Relaxed structures from a DFT study of these cases, among others:
- a bilayer of MoSSe (Se-Mo-S from the bottom) on MoSSe (S-Mo-Se from the bottom) in AbA BaB stacking; sites lettered from the bottom, anions in capitals
- a bilayer of MoSSe (Se-Mo-S from the bottom) on MoSSe (S-Mo-Se from the bottom) in AbA CbC stacking; sites lettered from the bottom, anions in capitals
- a bilayer of MoSSe (Se-Mo-S from the bottom) on MoSSe (S-Mo-Se from the bottom) midway between AbA BaB and AbA CbC stacking; sites lettered from the bottom, anions in capitals
- a bilayer of MoSSe (Se-Mo-S from the bottom) on MoSSe (S-Mo-Se from the bottom) in AbA AcA stacking; sites lettered from the bottom, anions in capitals
- a bilayer of MoSSe (Se-Mo-S from the bottom) on MoSSe (S-Mo-Se from the bottom) sliding from AbA BaB to AbA CbC stacking; sites lettered from the bottom, anions in capitals
- a bilayer of MoSSe (Se-Mo-S from the bottom) on MoSSe (S-Mo-Se from the bottom) with its upper layer shifted 1/6 of the cell's long diagonal from AbA AcA stacking; sites lettered from the bottom, anions in capitals
- a bilayer of MoSSe (Se-Mo-S from the bottom) on MoSSe (S-Mo-Se from the bottom) with its upper layer shifted 5/12 of the cell's long diagonal from AbA AcA stacking; sites lettered from the bottom, anions in capitals
- a bilayer of MoSSe (Se-Mo-S from the bottom) on MoSSe (S-Mo-Se from the bottom) with its upper layer shifted 7/12 of the cell's long diagonal from AbA AcA stacking; sites lettered from the bottom, anions in capitals

They can include metastable forms, forms that only their symmetry keeps from distorting, and reference structures, such as a clean host or a free molecule. Many lattices were held, and may come from another functional.

A free-standing sheet (2 Mo, 2 S and 2 Se atoms), relaxed in r2SCAN+rVV10:
6
Lattice="2.802 -1.6178 0 2.802 1.6178 0 0 0 24" pbc="T T F"
S 0 0 6.854
Mo 1.868 0 8.379
Se 0 0 10.075
Se 0 0 13.925
Mo 3.736 0 15.621
S 0 0 17.146

A free-standing sheet (2 Mo, 2 S and 2 Se atoms), relaxed in r2SCAN+rVV10 with the layers' lateral shift held:
6
Lattice="2.802 -1.6178 0 2.802 1.6178 0 0 0 24" pbc="T T F"
S 0.002 0 6.97
Mo 1.868 0 8.496
Se 5.602 0 10.191
Se 0.936 0 13.809
Mo 4.67 0 15.504
S 0.932 0 17.03

A free-standing sheet (2 Mo, 2 S and 2 Se atoms), relaxed in r2SCAN+rVV10:
6
Lattice="2.802 -1.6178 0 2.802 1.6178 0 0 0 24" pbc="T T F"
S 0 0 7.135
Mo 1.868 0 8.661
Se 0 0 10.357
Se 1.868 0 13.643
Mo 0 0 15.339
S 1.868 0 16.865

A free-standing sheet (2 Mo, 2 S and 2 Se atoms), relaxed in r2SCAN+rVV10 with the layers' lateral shift held:
6
Lattice="2.802 -1.6178 0 2.802 1.6178 0 0 0 24" pbc="T T F"
S 5.603 0 7.103
Mo 1.868 0 8.628
Se 0.001 0 10.324
Se 2.334 0 13.676
Mo 0.467 0 15.372
S 2.337 0 16.897

A free-standing sheet (2 Mo, 2 S and 2 Se atoms), relaxed in r2SCAN+rVV10 with the layers' lateral shift held:
6
Lattice="2.802 -1.6178 0 2.802 1.6178 0 0 0 24" pbc="T T F"
S 5.603 0 7.061
Mo 1.868 0 8.587
Se 0.001 0 10.282
Se 2.801 0 13.718
Mo 0.934 0 15.413
S 2.803 0 16.939

A free-standing sheet (2 Mo, 2 S and 2 Se atoms), relaxed in r2SCAN+rVV10 with the layers' lateral shift held:
6
Lattice="2.802 -1.6178 0 2.802 1.6178 0 0 0 24" pbc="T T F"
S 0 0 7.058
Mo 1.868 0 8.583
Se 0 0 10.278
Se 3.269 0 13.722
Mo 1.401 0 15.417
S 3.269 0 16.942

A free-standing sheet (2 Mo, 2 S and 2 Se atoms), relaxed in r2SCAN+rVV10:
6
Lattice="2.802 -1.6178 0 2.802 1.6178 0 0 0 24" pbc="T T F"
S 0 0 7.073
Mo 1.868 0 8.599
Se 0 0 10.294
Se 3.736 0 13.706
Mo 1.868 0 15.401
S 3.736 0 16.927

A free-standing sheet (2 Mo, 2 S and 2 Se atoms), relaxed in r2SCAN+rVV10 with the layers' lateral shift held:
6
Lattice="2.802 -1.6178 0 2.802 1.6178 0 0 0 24" pbc="T T F"
S 5.602 0 6.954
Mo 1.868 0 8.48
Se 0.002 0 10.175
Se 4.668 0 13.825
Mo 2.802 0 15.52
S 4.672 0 17.046

A free-standing sheet (2 Mo, 2 S and 2 Se atoms), relaxed in rev-vdW-DF2:
6
Lattice="2.7953 -1.6139 0 2.7953 1.6139 0 0 0 24" pbc="T T F"
S 0 0 6.867
Mo 1.864 0 8.404
Se 0 0 10.119
Se 0 0 13.881
Mo 3.727 0 15.596
S 0 0 17.133

A free-standing sheet (2 Mo, 2 S and 2 Se atoms), relaxed in rev-vdW-DF2 with the layers' lateral shift held:
6
Lattice="2.7953 -1.6139 0 2.7953 1.6139 0 0 0 24" pbc="T T F"
S 0.002 0 6.978
Mo 1.864 0 8.515
Se 5.588 0 10.23
Se 0.934 0 13.77
Mo 4.659 0 15.485
S 0.929 0 17.022

A free-standing sheet (2 Mo, 2 S and 2 Se atoms), relaxed in rev-vdW-DF2:
6
Lattice="2.7953 -1.6139 0 2.7953 1.6139 0 0 0 24" pbc="T T F"
S 0 0 7.153
Mo 1.864 0 8.69
Se 0 0 10.405
Se 1.864 0 13.595
Mo 0 0 15.31
S 1.864 0 16.847

A free-standing sheet (2 Mo, 2 S and 2 Se atoms), relaxed in rev-vdW-DF2 with the layers' lateral shift held:
6
Lattice="2.7953 -1.6139 0 2.7953 1.6139 0 0 0 24" pbc="T T F"
S 5.589 0 7.117
Mo 1.864 0 8.654
Se 0.002 0 10.369
Se 2.328 0 13.631
Mo 0.466 0 15.346
S 2.331 0 16.883

A free-standing sheet (2 Mo, 2 S and 2 Se atoms), relaxed in rev-vdW-DF2 with the layers' lateral shift held:
6
Lattice="2.7953 -1.6139 0 2.7953 1.6139 0 0 0 24" pbc="T T F"
S 5.59 0 7.07
Mo 1.864 0 8.608
Se 0.001 0 10.322
Se 2.795 0 13.678
Mo 0.932 0 15.392
S 2.796 0 16.93

A free-standing sheet (2 Mo, 2 S and 2 Se atoms), relaxed in rev-vdW-DF2 with the layers' lateral shift held:
6
Lattice="2.7953 -1.6139 0 2.7953 1.6139 0 0 0 24" pbc="T T F"
S 0 0 7.066
Mo 1.864 0 8.603
Se 0 0 10.317
Se 3.261 0 13.683
Mo 1.397 0 15.397
S 3.261 0 16.934

A free-standing sheet (2 Mo, 2 S and 2 Se atoms), relaxed in rev-vdW-DF2:
6
Lattice="2.7953 -1.6139 0 2.7953 1.6139 0 0 0 24" pbc="T T F"
S 0 0 7.081
Mo 1.864 0 8.618
Se 0 0 10.332
Se 3.727 0 13.668
Mo 1.864 0 15.382
S 3.727 0 16.919

A free-standing sheet (2 Mo, 2 S and 2 Se atoms), relaxed in rev-vdW-DF2 with the layers' lateral shift held:
6
Lattice="2.7953 -1.6139 0 2.7953 1.6139 0 0 0 24" pbc="T T F"
S 5.589 0 6.96
Mo 1.863 0 8.497
Se 0.002 0 10.211
Se 4.657 0 13.789
Mo 2.795 0 15.503
S 4.661 0 17.04

A free-standing sheet (2 Mo, 2 S and 2 Se atoms), relaxed in optB86b-vdW:
6
Lattice="2.7932 -1.6127 0 2.7932 1.6127 0 0 0 24" pbc="T T F"
S 0 0 6.863
Mo 1.862 0 8.401
Se 0 0 10.116
Se 0 0 13.884
Mo 3.724 0 15.599
S 0 0 17.137

A free-standing sheet (2 Mo, 2 S and 2 Se atoms), relaxed in optB86b-vdW with the layers' lateral shift held:
6
Lattice="2.7932 -1.6127 0 2.7932 1.6127 0 0 0 24" pbc="T T F"
S 0.002 0 6.972
Mo 1.862 0 8.51
Se 5.584 0 10.225
Se 0.934 0 13.775
Mo 4.655 0 15.49
S 0.929 0 17.028

A free-standing sheet (2 Mo, 2 S and 2 Se atoms), relaxed in optB86b-vdW:
6
Lattice="2.7932 -1.6127 0 2.7932 1.6127 0 0 0 24" pbc="T T F"
S 0 0 7.146
Mo 1.862 0 8.684
Se 0 0 10.4
Se 1.862 0 13.6
Mo 0 0 15.316
S 1.862 0 16.854

A free-standing sheet (2 Mo, 2 S and 2 Se atoms), relaxed in optB86b-vdW with the layers' lateral shift held:
6
Lattice="2.7932 -1.6127 0 2.7932 1.6127 0 0 0 24" pbc="T T F"
S 5.585 0 7.111
Mo 1.862 0 8.649
Se 0.001 0 10.364
Se 2.326 0 13.636
Mo 0.465 0 15.351
S 2.329 0 16.889

A free-standing sheet (2 Mo, 2 S and 2 Se atoms), relaxed in optB86b-vdW with the layers' lateral shift held:
6
Lattice="2.7932 -1.6127 0 2.7932 1.6127 0 0 0 24" pbc="T T F"
S 5.586 0 7.063
Mo 1.862 0 8.601
Se 0.001 0 10.316
Se 2.793 0 13.684
Mo 0.931 0 15.399
S 2.794 0 16.937

A free-standing sheet (2 Mo, 2 S and 2 Se atoms), relaxed in optB86b-vdW with the layers' lateral shift held:
6
Lattice="2.7932 -1.6127 0 2.7932 1.6127 0 0 0 24" pbc="T T F"
S 0 0 7.059
Mo 1.862 0 8.597
Se 0 0 10.311
Se 3.259 0 13.689
Mo 1.396 0 15.403
S 3.259 0 16.941

A free-standing sheet (2 Mo, 2 S and 2 Se atoms), relaxed in optB86b-vdW:
6
Lattice="2.7932 -1.6127 0 2.7932 1.6127 0 0 0 24" pbc="T T F"
S 0 0 7.073
Mo 1.862 0 8.611
Se 0 0 10.326
Se 3.724 0 13.674
Mo 1.862 0 15.389
S 3.724 0 16.927

A free-standing sheet (2 Mo, 2 S and 2 Se atoms), relaxed in optB86b-vdW with the layers' lateral shift held:
6
Lattice="2.7932 -1.6127 0 2.7932 1.6127 0 0 0 24" pbc="T T F"
S 5.585 0 6.955
Mo 1.862 0 8.492
Se 0.002 0 10.208
Se 4.654 0 13.792
Mo 2.793 0 15.508
S 4.657 0 17.045

A free-standing sheet (2 Mo, 2 S and 2 Se atoms), relaxed in LDA:
6
Lattice="2.7553 -1.5908 0 2.7553 1.5908 0 0 0 24" pbc="T T F"
S 0 0 6.895
Mo 1.837 0 8.417
Se 0 0 10.115
Se 0 0 13.885
Mo 3.674 0 15.583
S 0 0 17.105

A free-standing sheet (2 Mo, 2 S and 2 Se atoms), relaxed in LDA with the layers' lateral shift held:
6
Lattice="2.7553 -1.5908 0 2.7553 1.5908 0 0 0 24" pbc="T T F"
S 0.002 0 7.029
Mo 1.837 0 8.551
Se 5.509 0 10.249
Se 0.92 0 13.751
Mo 4.592 0 15.449
S 0.916 0 16.971

A free-standing sheet (2 Mo, 2 S and 2 Se atoms), relaxed in LDA:
6
Lattice="2.7553 -1.5908 0 2.7553 1.5908 0 0 0 24" pbc="T T F"
S 0 0 7.242
Mo 1.837 0 8.764
Se 0 0 10.464
Se 1.837 0 13.536
Mo 0 0 15.236
S 1.837 0 16.758

A free-standing sheet (2 Mo, 2 S and 2 Se atoms), relaxed in LDA with the layers' lateral shift held:
6
Lattice="2.7553 -1.5908 0 2.7553 1.5908 0 0 0 24" pbc="T T F"
S 5.509 0 7.198
Mo 1.837 0 8.72
Se 0.002 0 10.42
Se 2.294 0 13.58
Mo 0.459 0 15.28
S 2.298 0 16.802

A free-standing sheet (2 Mo, 2 S and 2 Se atoms), relaxed in LDA with the layers' lateral shift held:
6
Lattice="2.7553 -1.5908 0 2.7553 1.5908 0 0 0 24" pbc="T T F"
S 5.509 0 7.135
Mo 1.837 0 8.658
Se 0.001 0 10.356
Se 2.754 0 13.644
Mo 0.918 0 15.342
S 2.757 0 16.865

A free-standing sheet (2 Mo, 2 S and 2 Se atoms), relaxed in LDA with the layers' lateral shift held:
6
Lattice="2.7553 -1.5908 0 2.7553 1.5908 0 0 0 24" pbc="T T F"
S 0 0 7.12
Mo 1.837 0 8.643
Se 0 0 10.341
Se 3.214 0 13.659
Mo 1.378 0 15.357
S 3.215 0 16.88

A free-standing sheet (2 Mo, 2 S and 2 Se atoms), relaxed in LDA:
6
Lattice="2.7553 -1.5908 0 2.7553 1.5908 0 0 0 24" pbc="T T F"
S 0 0 7.133
Mo 1.837 0 8.656
Se 0 0 10.354
Se 3.674 0 13.646
Mo 1.837 0 15.344
S 3.674 0 16.867

A free-standing sheet (2 Mo, 2 S and 2 Se atoms), relaxed in LDA with the layers' lateral shift held:
6
Lattice="2.7553 -1.5908 0 2.7553 1.5908 0 0 0 24" pbc="T T F"
S 5.51 0 6.999
Mo 1.837 0 8.521
Se 0.001 0 10.219
Se 4.591 0 13.781
Mo 2.755 0 15.479
S 4.593 0 17.001

A free-standing sheet (2 Mo, 2 S and 2 Se atoms), relaxed in r2SCAN+rVV10 with the layers' lateral shift held:
6
Lattice="2.802 -1.6178 0 2.802 1.6178 0 0 0 24" pbc="T T F"
S 2.802 1.615 7.024
Mo 1.868 0 8.549
Se 2.802 -1.615 10.245
Se 2.802 0.402 13.755
Mo 0.934 0.405 15.451
S 2.803 0.407 16.976
